Relaxed crystal structures

CoAgSnGe2 (I4/mmm), relaxed in r2SCAN:
{"group": "I4/mmm", "cell": {"a": 4.018, "c": 22.441}, "sites": [["Co", "4e", 0, 0, 0.1059], ["Ag", "4e", 0, 0, 0.347], ["Sn", "4e", 0, 0, 0.2173], ["Ge", "8g", 0, 0.5, 0.0557]]}

CoAgSnGe2 (P-421m), relaxed in r2SCAN:
{"group": "P-42_1m", "cell": {"a": 5.788, "c": 10.41}, "sites": [["Co", "4d", 0, 0, 0.119], ["Ge", "4e", 0.1542, 0.6542, -0.0078], ["Ge", "4e", 0.2706, 0.7706, 0.238], ["Sn", "4e", 0.284, 0.784, 0.7143], ["Ag", "2b", 0, 0, 0.5], ["Ag", "2c", 0, 0.5, 0.5376]]}

CoAgSnGe2 (P2/c), relaxed in r2SCAN:
{"group": "P2/c", "cell": {"a": 5.659, "b": 43.968, "c": 5.651, "beta": 90.39}, "sites": [["Ge", "4g", 0.2501, -0.0001, 0.5018], ["Co", "2e", 0, 0.0324, 0.25], ["Co", "2f", 0.5, -0.0324, 0.25], ["Ge", "4g", 0.6582, 0.061, 0.4084], ["Ge", "4g", 0.8423, 0.0608, 0.9077], ["Co", "2e", 0, 0.0897, 0.25], ["Co", "2f", 0.5, -0.0896, 0.25], ["Ge", "4g", 0.25, 0.1217, 0.5017], ["Ge", "4g", 0.7502, 0.1219, 0.4978], ["Co", "2e", 0, -0.1544, 0.25], ["Co", "2f", 0.5, 0.1545, 0.25], ["Ge", "4g", 0.6552, 0.1818, 0.9052], ["Ge", "4g", 0.8432, 0.1832, 0.4068], ["Co", "2e", 0, -0.2114, 0.25], ["Co", "2f", 0.5, 0.2114, 0.25], ["Ge", "4g", 0.7507, 0.2402, 0.0005], ["Sn", "4g", 0.747, 0.2526, 0.503], ["Ag", "2e", 0, 0.3011, 0.25], ["Ag", "2e", 0, -0.3087, 0.25], ["Ag", "2f", 0.5, 0.3087, 0.25], ["Ag", "2f", 0.5, -0.3024, 0.25], ["Sn", "4g", 0.7516, 0.3563, 0.0015], ["Sn", "4g", 0.7485, 0.3847, 0.5014], ["Ag", "2e", 0, 0.4354, 0.25], ["Ag", "2e", 0, -0.4357, 0.25], ["Ag", "2f", 0.5, 0.4357, 0.25], ["Ag", "2f", 0.5, -0.4356, 0.25], ["Sn", "4g", 0.7501, 0.4863, 0.0003]]}

CoAgSnGe2 (P21), relaxed in r2SCAN:
{"group": "P2_1", "cell": {"a": 4.486, "b": 4.461, "c": 80.246, "beta": 89.83}, "sites": [["Co", "2a", 0.8866, 0.1407, 0.008], ["Co", "2a", 0.3849, 0.8597, 0.0215], ["Co", "2a", 0.6126, 0.3618, 0.0375], ["Co", "2a", 0.1048, 0.6405, 0.0513], ["Co", "2a", 0.8788, 0.135, 0.0666], ["Co", "2a", 0.3829, 0.8617, 0.0803], ["Co", "2a", 0.6115, 0.3565, 0.0954], ["Co", "2a", 0.1241, 0.6353, 0.1089], ["Ge", "2a", 0.4049, 0.3397, 0.0096], ["Ge", "2a", 0.9029, 0.6606, 0.0196], ["Ge", "2a", 0.0921, 0.161, 0.0389], ["Ge", "2a", 0.5872, 0.8387, 0.0491], ["Ge", "2a", 0.3956, 0.3393, 0.0687], ["Ge", "2a", 0.9029, 0.6612, 0.0792], ["Ge", "2a", 0.0885, 0.1469, 0.0998], ["Ge", "2a", 0.6049, 0.8499, 0.1095], ["Ge", "2a", 0.4522, 0.3509, 0.1275], ["Ge", "2a", 0.9394, 0.6184, 0.1373], ["Sn", "2a", 0.0271, 0.1104, 0.1565], ["Ge", "2a", 0.5229, 0.0965, 0.1752], ["Sn", "2a", 0.5148, 0.596, 0.1939], ["Ge", "2a", 0.0136, 0.599, 0.2124], ["Sn", "2a", 0.0144, 0.0988, 0.231], ["Ge", "2a", 0.5133, 0.0986, 0.2495], ["Sn", "2a", 0.5123, 0.5985, 0.2682], ["Ge", "2a", 0.0113, 0.5985, 0.2867], ["Sn", "2a", 0.0104, 0.0985, 0.3053], ["Ge", "2a", 0.5094, 0.0985, 0.3238], ["Sn", "2a", 0.5085, 0.5984, 0.3425], ["Ge", "2a", 0.0076, 0.5985, 0.361], ["Sn", "2a", 0.0064, 0.0985, 0.3797], ["Sn", "2a", 0.5053, 0.0983, 0.4015], ["Ag", "2a", 0.0042, 0.0983, 0.4241], ["Ag", "2a", 0.504, 0.5983, 0.4226], ["Ag", "2a", 0.5031, 0.0982, 0.4454], ["Ag", "2a", 0.0027, 0.5983, 0.4457], ["Ag", "2a", 0.002, 0.0983, 0.4671], ["Ag", "2a", 0.5015, 0.5982, 0.4674], ["Ag", "2a", 0.5008, 0.0982, 0.489], ["Ag", "2a", 0.0004, 0.5983, 0.4892]]}

CoAgSnGe2 (P1), relaxed in r2SCAN:
{"group": "P1", "cell": {"a": 6.122, "b": 6.054, "c": 43.68, "alpha": 86.26, "beta": 88.7, "gamma": 89.6}, "sites": [["Co", "1a", 0.125, 0.197, 0], ["Co", "1a", 0.6239, 0.1977, 0.0002], ["Co", "1a", 0.3735, 0.8107, -0.0016], ["Co", "1a", 0.8735, 0.81, -0.0018], ["Co", "1a", 0.3645, 0.668, 0.0626], ["Co", "1a", 0.8644, 0.668, 0.0626], ["Co", "1a", 0.1131, 0.2766, 0.0637], ["Co", "1a", 0.6138, 0.2766, 0.0637], ["Co", "1a", 0.1035, 0.1382, 0.1269], ["Co", "1a", 0.6038, 0.1379, 0.1272], ["Co", "1a", 0.3531, 0.7453, 0.1259], ["Co", "1a", 0.855, 0.7456, 0.1264], ["Co", "1a", 0.343, 0.6036, 0.1904], ["Co", "1a", 0.8514, 0.6107, 0.1912], ["Co", "1a", 0.0956, 0.2163, 0.191], ["Co", "1a", 0.5842, 0.2143, 0.1913], ["Ge", "1a", 0.1298, 0.9639, 0.9601], ["Ge", "1a", 0.6278, 0.9659, 0.9603], ["Ge", "1a", 0.3777, 0.4454, 0.9741], ["Ge", "1a", 0.8776, 0.4435, 0.9741], ["Ge", "1a", 0.1207, 0.5565, 0.0236], ["Ge", "1a", 0.6206, 0.5566, 0.0237], ["Ge", "1a", 0.3684, 0.0487, 0.0388], ["Ge", "1a", 0.8684, 0.0485, 0.0387], ["Ge", "1a", 0.1095, 0.8955, 0.0876], ["Ge", "1a", 0.6097, 0.8953, 0.0877], ["Ge", "1a", 0.3572, 0.3891, 0.102], ["Ge", "1a", 0.8568, 0.3889, 0.102], ["Ge", "1a", 0.1019, 0.4944, 0.1515], ["Ge", "1a", 0.601, 0.4975, 0.1517], ["Ge", "1a", 0.3428, -0.0145, 0.1654], ["Ge", "1a", 0.8513, -0.01, 0.1656], ["Ge", "1a", 0.1005, 0.8401, 0.2178], ["Ge", "1a", 0.5894, 0.8397, 0.2126], ["Ge", "1a", 0.3245, 0.3258, 0.2312], ["Ge", "1a", 0.8329, 0.316, 0.2277], ["Sn", "1a", 0.1496, 0.8746, 0.2799], ["Sn", "1a", 0.8219, 0.2155, 0.2869], ["Ge", "1a", 0.4784, 0.016, 0.3138], ["Ge", "1a", 0.9946, 0.5353, 0.3162], ["Sn", "1a", 0.7154, 0.7466, 0.3511], ["Sn", "1a", 0.2433, 0.265, 0.3507], ["Ge", "1a", 0.9722, 0.9931, 0.384], ["Ge", "1a", 0.4749, 0.4858, 0.3885], ["Sn", "1a", 0.211, 0.7276, 0.4212], ["Sn", "1a", 0.725, 0.2174, 0.422], ["Ge", "1a", 0.4618, 0.9546, 0.4567], ["Ge", "1a", 0.9632, 0.4572, 0.4571], ["Sn", "1a", 0.7042, 0.6876, 0.4924], ["Sn", "1a", 0.2093, 0.1905, 0.4923], ["Ge", "1a", 0.9509, 0.9233, 0.5273], ["Ge", "1a", 0.4513, 0.4217, 0.528], ["Sn", "1a", 0.1943, 0.6567, 0.563], ["Sn", "1a", 0.6966, 0.1549, 0.5632], ["Ge", "1a", 0.4396, 0.8886, 0.5984], ["Ge", "1a", 0.9401, 0.3898, 0.5985], ["Sn", "1a", 0.6838, 0.6221, 0.634], ["Sn", "1a", 0.1846, 0.1229, 0.6339], ["Ge", "1a", 0.9281, 0.8571, 0.6692], ["Ge", "1a", 0.4291, 0.3547, 0.6694], ["Sn", "1a", 0.1734, 0.5901, 0.7046], ["Sn", "1a", 0.6727, 0.0883, 0.7053], ["Sn", "1a", 0.4163, 0.8163, 0.7467], ["Sn", "1a", 0.9159, 0.3237, 0.7464], ["Ag", "1a", 0.1606, 0.5438, 0.7915], ["Ag", "1a", 0.6584, 0.5476, 0.7887], ["Ag", "1a", 0.1607, 0.0533, 0.7878], ["Ag", "1a", 0.6576, 0.0543, 0.7906], ["Ag", "1a", 0.4031, 0.7824, 0.8328], ["Ag", "1a", 0.9021, 0.782, 0.8329], ["Ag", "1a", 0.4027, 0.2759, 0.8349], ["Ag", "1a", 0.9016, 0.276, 0.8343], ["Ag", "1a", 0.1451, 0.518, 0.8764], ["Ag", "1a", 0.646, 0.5179, 0.8764], ["Ag", "1a", 0.1452, 0.9997, 0.8773], ["Ag", "1a", 0.6462, 0.9994, 0.8774], ["Ag", "1a", 0.3867, 0.7228, 0.923], ["Ag", "1a", 0.8861, 0.7239, 0.9235], ["Ag", "1a", 0.3901, 0.2463, 0.9187], ["Ag", "1a", 0.8906, 0.2471, 0.9186]]}

CoAgSnGe2 (P3121), relaxed in r2SCAN:
{"group": "P3_121", "cell": {"a": 6.245, "c": 7.871}, "sites": [["Co", "3b", 0.3424, 0, "5/6"], ["Ag", "3a", 0.0995, 0, "1/3"], ["Sn", "3a", 0.6139, 0, "1/3"], ["Ge", "6c", 0.7624, 0.5223, 0.2498]]}

CoAgSnGe2 (Pmmn), relaxed in r2SCAN:
{"group": "Pmmn", "origin": 2, "cell": {"a": 4.035, "b": 4.063, "c": 42.892}, "sites": [["Co", "2a", 0.25, 0.25, 0.0319], ["Co", "2a", 0.25, 0.25, 0.1597], ["Co", "2a", 0.25, 0.25, 0.7766], ["Co", "2a", 0.25, 0.25, 0.9042], ["Ag", "2a", 0.25, 0.25, 0.3756], ["Ag", "2a", 0.25, 0.25, 0.624], ["Ag", "2b", 0.25, 0.75, 0.4248], ["Ag", "2b", 0.25, 0.75, 0.6729], ["Sn", "2b", 0.25, 0.75, 0.3215], ["Sn", "2b", 0.25, 0.75, 0.4897], ["Sn", "2b", 0.25, 0.75, 0.5694], ["Sn", "2b", 0.25, 0.75, 0.7375], ["Ge", "2b", 0.25, 0.75, 0], ["Ge", "2b", 0.25, 0.75, 0.0637], ["Ge", "2b", 0.25, 0.75, 0.1274], ["Ge", "2b", 0.25, 0.75, 0.1906], ["Ge", "2b", 0.25, 0.75, 0.2536], ["Ge", "2b", 0.25, 0.75, 0.8084], ["Ge", "2b", 0.25, 0.75, 0.8724], ["Ge", "2b", 0.25, 0.75, 0.9362]]}

CoAgSnGe2 (Pmmn), relaxed in r2SCAN:
{"group": "Pmmn", "origin": 2, "cell": {"a": 4.033, "b": 4.052, "c": 43.466}, "sites": [["Co", "2a", 0.25, 0.25, 0.0314], ["Co", "2a", 0.25, 0.25, 0.1576], ["Co", "2a", 0.25, 0.25, 0.7794], ["Co", "2a", 0.25, 0.25, 0.9055], ["Ag", "2b", 0.25, 0.75, 0.3776], ["Ag", "2b", 0.25, 0.75, 0.6221], ["Ag", "2a", 0.25, 0.25, 0.4257], ["Ag", "2a", 0.25, 0.25, 0.6696], ["Sn", "2a", 0.25, 0.25, 0.3205], ["Sn", "2a", 0.25, 0.25, 0.4895], ["Sn", "2a", 0.25, 0.25, 0.5672], ["Sn", "2b", 0.25, 0.75, 0.7382], ["Ge", "2b", 0.25, 0.75, 0], ["Ge", "2b", 0.25, 0.75, 0.0628], ["Ge", "2b", 0.25, 0.75, 0.1257], ["Ge", "2b", 0.25, 0.75, 0.1882], ["Ge", "2b", 0.25, 0.75, 0.249], ["Ge", "2b", 0.25, 0.75, 0.8103], ["Ge", "2b", 0.25, 0.75, 0.8738], ["Ge", "2b", 0.25, 0.75, 0.9369]]}

CoAgSnGe2 (Pmmn), no spin, relaxed in r2SCAN:
{"group": "Pmmn", "origin": 2, "cell": {"a": 4.034, "b": 4.057, "c": 86.045}, "sites": [["Co", "2a", 0.25, 0.25, 0.0159], ["Co", "2a", 0.25, 0.25, 0.9523], ["Co", "2a", 0.25, 0.25, 0.0794], ["Co", "2a", 0.25, 0.25, 0.8888], ["Co", "2a", 0.25, 0.25, 0.143], ["Co", "2a", 0.25, 0.25, 0.8252], ["Co", "2a", 0.25, 0.25, 0.2068], ["Co", "2a", 0.25, 0.25, 0.7615], ["Ge", "2b", 0.25, 0.75, 0], ["Ge", "2b", 0.25, 0.75, 0.0317], ["Ge", "2b", 0.25, 0.75, 0.9682], ["Ge", "2b", 0.25, 0.75, 0.0636], ["Ge", "2b", 0.25, 0.75, 0.9365], ["Ge", "2b", 0.25, 0.75, 0.0953], ["Ge", "2b", 0.25, 0.75, 0.9046], ["Ge", "2b", 0.25, 0.75, 0.1271], ["Ge", "2b", 0.25, 0.75, 0.8729], ["Ge", "2b", 0.25, 0.75, 0.1588], ["Ge", "2b", 0.25, 0.75, 0.8411], ["Ge", "2b", 0.25, 0.75, 0.1906], ["Ge", "2b", 0.25, 0.75, 0.8092], ["Ge", "2b", 0.25, 0.75, 0.2222], ["Ge", "2b", 0.25, 0.75, 0.7774], ["Ge", "2b", 0.25, 0.75, 0.2536], ["Sn", "2b", 0.25, 0.75, 0.7421], ["Sn", "2b", 0.25, 0.75, 0.2872], ["Sn", "2b", 0.25, 0.75, 0.6583], ["Sn", "2b", 0.25, 0.75, 0.3713], ["Sn", "2b", 0.25, 0.75, 0.6183], ["Sn", "2b", 0.25, 0.75, 0.4101], ["Sn", "2b", 0.25, 0.75, 0.5342], ["Sn", "2b", 0.25, 0.75, 0.4948], ["Ag", "2b", 0.25, 0.75, 0.7099], ["Ag", "2a", 0.25, 0.25, 0.3144], ["Ag", "2a", 0.25, 0.25, 0.6855], ["Ag", "2b", 0.25, 0.75, 0.3389], ["Ag", "2b", 0.25, 0.75, 0.5861], ["Ag", "2a", 0.25, 0.25, 0.4382], ["Ag", "2a", 0.25, 0.25, 0.5619], ["Ag", "2b", 0.25, 0.75, 0.4626]]}
